Relaxed structures from a DFT study of Ge at the Σ3 (111)[1-10] symmetric tilt grain boundary in fcc Cu

They can include metastable forms and reference structures, such as a clean host or a free molecule. Learned potentials proposed many of the starting structures, and made any amorphous part.

A periodic cell (Cu143Ge), relaxed in r2SCAN with the first 12 atoms held:
144
Lattice="7.5851 -4.3793 0 7.5851 4.3793 0 0 0 24.7719" pbc="T T T"
Cu 5.057 -2.19 0
Cu 7.585 -2.19 0
Cu 10.113 -2.19 0
Cu 1.264 0 0
Cu 3.793 0 0
Cu 6.321 0 0
Cu 8.849 0 0
Cu 11.378 0 0
Cu 13.906 0 0
Cu 5.057 2.19 0
Cu 7.585 2.19 0
Cu 10.113 2.19 0
Cu 6.314 -2.916 2.065
Cu 8.843 -2.916 2.065
Cu 2.522 -0.726 2.064
Cu 5.05 -0.726 2.066
Cu 7.579 -0.726 2.066
Cu 10.108 -0.727 2.066
Cu 12.636 -0.727 2.066
Cu 3.787 1.464 2.065
Cu 6.315 1.463 2.066
Cu 8.843 1.462 2.065
Cu 11.371 1.464 2.065
Cu 7.579 3.653 2.064
Cu 7.572 -3.642 4.122
Cu 3.78 -1.452 4.125
Cu 6.308 -1.452 4.125
Cu 8.837 -1.453 4.125
Cu 11.366 -1.453 4.126
Cu 2.516 0.737 4.123
Cu 5.045 0.738 4.126
Cu 7.574 0.737 4.126
Cu 10.101 0.736 4.126
Cu 12.629 0.737 4.125
Cu 6.309 2.926 4.126
Cu 8.837 2.926 4.123
Cu 5.038 -2.179 6.188
Cu 7.567 -2.18 6.186
Cu 10.096 -2.18 6.186
Cu 1.245 0.011 6.181
Cu 3.773 0.011 6.186
Cu 6.303 0.01 6.186
Cu 8.832 0.009 6.188
Cu 11.36 0.01 6.186
Cu 13.888 0.011 6.186
Cu 5.04 2.2 6.188
Cu 7.568 2.2 6.186
Cu 10.094 2.201 6.186
Cu 6.296 -2.905 8.249
Cu 8.826 -2.907 8.246
Cu 2.504 -0.716 8.246
Cu 5.034 -0.715 8.247
Cu 7.56 -0.718 8.247
Cu 10.092 -0.718 8.247
Cu 12.619 -0.715 8.247
Cu 3.772 1.474 8.249
Cu 6.3 1.472 8.247
Cu 8.826 1.47 8.249
Cu 11.353 1.472 8.247
Cu 7.562 3.663 8.246
Cu 7.546 -3.627 10.301
Cu 3.774 -1.449 10.305
Cu 6.291 -1.442 10.311
Cu 8.821 -1.432 10.305
Cu 11.351 -1.442 10.311
Cu 5.032 0.745 10.311
Cu 7.556 0.744 10.311
Cu 10.088 0.744 10.311
Cu 12.611 0.746 10.311
Cu 2.511 0.752 10.3
Cu 6.282 2.93 10.305
Cu 8.821 2.923 10.3
Cu 5.027 -2.173 12.386
Cu 7.543 -2.153 12.386
Cu 10.088 -2.153 12.386
Ge 1.232 0.019 12.386
Cu 3.779 0.016 12.386
Cu 6.288 0.018 12.386
Cu 8.817 0.023 12.386
Cu 11.345 0.019 12.386
Cu 13.853 0.017 12.386
Cu 5.021 2.206 12.386
Cu 7.541 2.193 12.386
Cu 10.093 2.193 12.386
Cu 7.547 -3.628 14.473
Cu 3.776 -1.45 14.467
Cu 6.292 -1.442 14.461
Cu 8.822 -1.433 14.468
Cu 11.351 -1.441 14.461
Cu 5.032 0.745 14.461
Cu 7.556 0.743 14.461
Cu 10.088 0.743 14.461
Cu 12.612 0.746 14.461
Cu 2.512 0.751 14.472
Cu 6.284 2.93 14.468
Cu 8.822 2.923 14.472
Cu 6.298 -2.906 16.523
Cu 8.828 -2.908 16.526
Cu 2.506 -0.717 16.526
Cu 5.034 -0.715 16.525
Cu 7.561 -0.719 16.525
Cu 10.093 -0.719 16.525
Cu 12.62 -0.715 16.525
Cu 3.773 1.475 16.523
Cu 6.301 1.472 16.525
Cu 8.827 1.469 16.523
Cu 11.353 1.472 16.525
Cu 7.564 3.662 16.526
Cu 5.038 -2.179 18.584
Cu 7.568 -2.181 18.586
Cu 10.096 -2.18 18.586
Cu 1.247 0.01 18.591
Cu 3.774 0.012 18.586
Cu 6.303 0.011 18.586
Cu 8.831 0.01 18.584
Cu 11.359 0.01 18.586
Cu 13.89 0.01 18.586
Cu 5.039 2.201 18.584
Cu 7.568 2.2 18.587
Cu 10.094 2.2 18.586
Cu 7.572 -3.642 20.649
Cu 3.779 -1.452 20.647
Cu 6.308 -1.452 20.646
Cu 8.837 -1.452 20.647
Cu 11.365 -1.452 20.646
Cu 2.516 0.738 20.649
Cu 5.044 0.738 20.646
Cu 7.572 0.737 20.646
Cu 10.1 0.737 20.646
Cu 12.629 0.737 20.646
Cu 6.308 2.926 20.647
Cu 8.836 2.926 20.649
Cu 6.314 -2.915 22.707
Cu 8.843 -2.915 22.707
Cu 2.521 -0.726 22.707
Cu 5.05 -0.725 22.706
Cu 7.579 -0.726 22.707
Cu 10.107 -0.726 22.707
Cu 12.635 -0.727 22.707
Cu 3.786 1.465 22.707
Cu 6.314 1.464 22.707
Cu 8.842 1.463 22.707
Cu 11.37 1.464 22.706
Cu 7.578 3.653 22.707

A periodic cell (Cu143Ge), relaxed in r2SCAN with the first 12 atoms held:
144
Lattice="7.5851 -4.3793 0 7.5851 4.3793 0 0 0 24.7719" pbc="T T T"
Cu 5.057 -2.19 0
Cu 7.585 -2.19 0
Cu 10.113 -2.19 0
Cu 1.264 0 0
Cu 3.793 0 0
Cu 6.321 0 0
Cu 8.849 0 0
Cu 11.378 0 0
Cu 13.906 0 0
Cu 5.057 2.19 0
Cu 7.585 2.19 0
Cu 10.113 2.19 0
Cu 6.314 -2.916 2.065
Cu 8.842 -2.916 2.063
Cu 2.522 -0.727 2.064
Cu 5.05 -0.726 2.065
Cu 7.578 -0.726 2.065
Cu 10.108 -0.727 2.065
Cu 12.637 -0.727 2.066
Cu 3.787 1.464 2.064
Cu 6.315 1.464 2.066
Cu 8.844 1.463 2.066
Cu 11.371 1.462 2.066
Cu 7.58 3.653 2.065
Cu 7.572 -3.641 4.124
Cu 3.778 -1.452 4.124
Cu 6.306 -1.451 4.127
Cu 8.835 -1.452 4.124
Cu 11.365 -1.452 4.125
Cu 2.514 0.738 4.119
Cu 5.043 0.738 4.124
Cu 7.572 0.738 4.125
Cu 10.101 0.736 4.127
Cu 12.629 0.737 4.125
Cu 6.31 2.928 4.127
Cu 8.837 2.927 4.125
Cu 5.036 -2.179 6.187
Cu 7.564 -2.177 6.187
Cu 10.094 -2.178 6.182
Cu 1.245 0.011 6.183
Cu 3.772 0.012 6.181
Cu 6.302 0.013 6.187
Cu 8.828 0.01 6.187
Cu 11.361 0.009 6.188
Cu 13.887 0.014 6.187
Cu 5.041 2.202 6.187
Cu 7.568 2.2 6.187
Cu 10.095 2.197 6.187
Cu 8.816 -2.9 8.237
Cu 2.505 -0.729 8.236
Cu 5.042 -0.721 8.242
Cu 10.09 -0.706 8.243
Cu 3.78 1.48 8.236
Cu 7.553 3.658 8.243
Cu 6.296 -2.905 8.254
Cu 7.56 -0.716 8.254
Cu 12.62 -0.715 8.254
Cu 6.301 1.473 8.254
Cu 8.826 1.471 8.254
Cu 11.357 1.471 8.254
Cu 7.537 -3.633 10.322
Cu 3.775 -1.46 10.322
Cu 6.293 -1.444 10.321
Cu 8.811 -1.427 10.322
Cu 11.359 -1.427 10.322
Ge 2.501 0.746 10.328
Cu 5.048 0.745 10.322
Cu 7.557 0.745 10.322
Cu 10.086 0.746 10.322
Cu 12.615 0.746 10.322
Cu 6.293 2.935 10.322
Cu 8.812 2.919 10.322
Cu 5.028 -2.173 12.395
Cu 7.547 -2.168 12.406
Cu 10.083 -2.159 12.414
Cu 1.223 0.011 12.414
Cu 3.773 0.011 12.413
Cu 6.292 0.016 12.395
Cu 8.817 0.02 12.395
Cu 11.347 0.021 12.395
Cu 13.873 0.018 12.395
Cu 5.035 2.212 12.405
Cu 7.552 2.206 12.395
Cu 10.083 2.198 12.406
Cu 7.559 -3.633 14.466
Cu 3.766 -1.447 14.465
Cu 6.292 -1.443 14.468
Cu 8.822 -1.445 14.466
Cu 11.355 -1.445 14.466
Cu 2.503 0.744 14.471
Cu 5.033 0.746 14.465
Cu 7.56 0.745 14.464
Cu 10.088 0.739 14.468
Cu 12.616 0.744 14.464
Cu 6.3 2.937 14.468
Cu 8.825 2.932 14.466
Cu 6.301 -2.908 16.525
Cu 8.831 -2.909 16.527
Cu 2.509 -0.72 16.527
Cu 5.035 -0.718 16.526
Cu 7.566 -0.719 16.525
Cu 10.095 -0.721 16.526
Cu 12.623 -0.718 16.525
Cu 3.774 1.471 16.527
Cu 6.302 1.472 16.525
Cu 8.83 1.47 16.525
Cu 11.357 1.47 16.525
Cu 7.568 3.661 16.526
Cu 5.04 -2.181 18.586
Cu 7.57 -2.181 18.587
Cu 10.098 -2.181 18.588
Cu 1.249 0.009 18.588
Cu 3.776 0.009 18.589
Cu 6.305 0.01 18.586
Cu 8.834 0.009 18.586
Cu 11.361 0.009 18.585
Cu 13.89 0.008 18.586
Cu 5.041 2.2 18.587
Cu 7.569 2.199 18.585
Cu 10.097 2.198 18.587
Cu 7.572 -3.643 20.648
Cu 3.78 -1.453 20.648
Cu 6.308 -1.452 20.648
Cu 8.837 -1.452 20.648
Cu 11.365 -1.452 20.648
Cu 2.516 0.737 20.649
Cu 5.044 0.738 20.648
Cu 7.573 0.738 20.646
Cu 10.101 0.737 20.648
Cu 12.629 0.736 20.646
Cu 6.308 2.926 20.648
Cu 8.836 2.927 20.648
Cu 6.314 -2.916 22.707
Cu 8.842 -2.915 22.707
Cu 2.521 -0.726 22.707
Cu 5.049 -0.726 22.707
Cu 7.579 -0.725 22.707
Cu 10.107 -0.726 22.708
Cu 12.635 -0.726 22.707
Cu 3.786 1.464 22.707
Cu 6.314 1.464 22.707
Cu 8.843 1.464 22.707
Cu 11.37 1.463 22.707
Cu 7.578 3.653 22.707

A slab (Cu143Ge), relaxed in r2SCAN with the first 12 atoms held:
144
Lattice="7.5851 -4.3793 0 7.5851 4.3793 0 0 0 35.64" pbc="T T F"
Cu 5.057 -2.19 18.85
Cu 7.586 -2.19 18.85
Cu 10.114 -2.19 18.85
Cu 1.265 0 18.85
Cu 3.793 0 18.85
Cu 6.322 0 18.85
Cu 8.85 0 18.85
Cu 11.378 0 18.85
Cu 13.907 0 18.85
Cu 5.057 2.189 18.85
Cu 7.586 2.189 18.85
Cu 10.114 2.189 18.85
Ge 1.263 0.002 6.264
Cu 5.056 -2.188 6.483
Cu 7.585 -2.186 6.461
Cu 10.113 -2.186 6.461
Cu 3.794 0.001 6.46
Cu 6.321 0.001 6.477
Cu 8.849 0.001 6.481
Cu 11.378 0.001 6.477
Cu 13.905 0 6.461
Cu 5.057 2.192 6.481
Cu 7.583 2.191 6.461
Cu 10.115 2.19 6.461
Cu 7.597 -3.655 8.529
Cu 3.794 -1.459 8.526
Cu 6.328 -1.464 8.514
Cu 8.851 -1.458 8.524
Cu 11.373 -1.463 8.513
Cu 2.519 0.725 8.528
Cu 5.051 0.727 8.513
Cu 7.587 0.737 8.513
Cu 10.114 0.738 8.513
Cu 12.65 0.727 8.514
Cu 6.321 2.919 8.525
Cu 8.85 2.932 8.528
Cu 6.326 -2.921 10.577
Cu 8.854 -2.919 10.595
Cu 2.535 -0.732 10.596
Cu 5.062 -0.73 10.575
Cu 7.589 -0.731 10.575
Cu 10.118 -0.732 10.575
Cu 12.646 -0.731 10.575
Cu 3.797 1.458 10.578
Cu 6.326 1.458 10.575
Cu 8.854 1.459 10.578
Cu 11.382 1.457 10.575
Cu 7.588 3.647 10.595
Cu 5.054 -2.187 12.643
Cu 10.115 -2.186 12.65
Cu 6.319 0.002 12.64
Cu 8.848 0.001 12.643
Cu 11.376 0.002 12.64
Cu 5.057 2.192 12.643
Cu 7.583 2.188 12.65
Cu 7.582 -2.186 12.65
Cu 1.263 0.002 12.657
Cu 3.793 0.003 12.65
Cu 13.902 0.003 12.65
Cu 10.112 2.189 12.65
Cu 7.582 -3.647 14.717
Cu 3.792 -1.459 14.715
Cu 6.319 -1.456 14.714
Cu 8.849 -1.458 14.715
Cu 11.379 -1.457 14.713
Cu 2.53 0.732 14.717
Cu 5.059 0.732 14.713
Cu 7.584 0.729 14.713
Cu 10.113 0.728 14.713
Cu 12.638 0.731 14.714
Cu 6.32 2.92 14.715
Cu 8.848 2.919 14.717
Cu 6.317 -2.917 16.777
Cu 8.848 -2.918 16.778
Cu 2.526 -0.728 16.778
Cu 5.054 -0.727 16.779
Cu 7.583 -0.729 16.78
Cu 10.113 -0.729 16.78
Cu 12.641 -0.728 16.78
Cu 3.792 1.462 16.778
Cu 6.32 1.461 16.78
Cu 8.847 1.459 16.778
Cu 11.375 1.461 16.779
Cu 7.583 3.651 16.779
Cu 6.323 -2.92 20.92
Cu 8.852 -2.92 20.92
Cu 2.53 -0.731 20.919
Cu 5.059 -0.73 20.92
Cu 7.587 -0.731 20.92
Cu 10.116 -0.731 20.92
Cu 12.644 -0.73 20.92
Cu 3.795 1.459 20.921
Cu 6.323 1.459 20.92
Cu 8.851 1.459 20.921
Cu 11.379 1.459 20.92
Cu 7.588 3.648 20.919
Cu 7.588 -3.65 22.986
Cu 3.795 -1.46 22.986
Cu 6.323 -1.46 22.986
Cu 8.852 -1.461 22.986
Cu 11.38 -1.46 22.986
Cu 2.531 0.729 22.986
Cu 5.059 0.729 22.986
Cu 7.588 0.729 22.986
Cu 10.116 0.729 22.986
Cu 12.644 0.729 22.986
Cu 6.324 2.919 22.986
Cu 8.852 2.919 22.986
Cu 5.059 -2.19 25.051
Cu 7.587 -2.19 25.052
Cu 10.116 -2.19 25.051
Cu 1.266 0 25.052
Cu 3.795 0 25.052
Cu 6.323 0 25.052
Cu 8.851 0 25.051
Cu 11.38 0 25.052
Cu 13.908 0 25.052
Cu 5.059 2.19 25.051
Cu 7.587 2.19 25.051
Cu 10.116 2.189 25.051
Cu 6.321 -2.919 27.112
Cu 8.85 -2.919 27.111
Cu 2.529 -0.729 27.111
Cu 5.057 -0.729 27.111
Cu 7.585 -0.729 27.111
Cu 10.113 -0.729 27.111
Cu 12.642 -0.729 27.111
Cu 3.793 1.461 27.111
Cu 6.321 1.461 27.111
Cu 8.849 1.461 27.111
Cu 11.378 1.461 27.111
Cu 7.585 3.65 27.111
Cu 7.588 -3.65 29.154
Cu 3.795 -1.46 29.154
Cu 6.324 -1.46 29.154
Cu 8.852 -1.46 29.153
Cu 11.38 -1.46 29.153
Cu 2.531 0.729 29.153
Cu 5.059 0.729 29.153
Cu 7.588 0.729 29.153
Cu 10.116 0.73 29.153
Cu 12.644 0.73 29.154
Cu 6.324 2.919 29.154
Cu 8.852 2.919 29.154
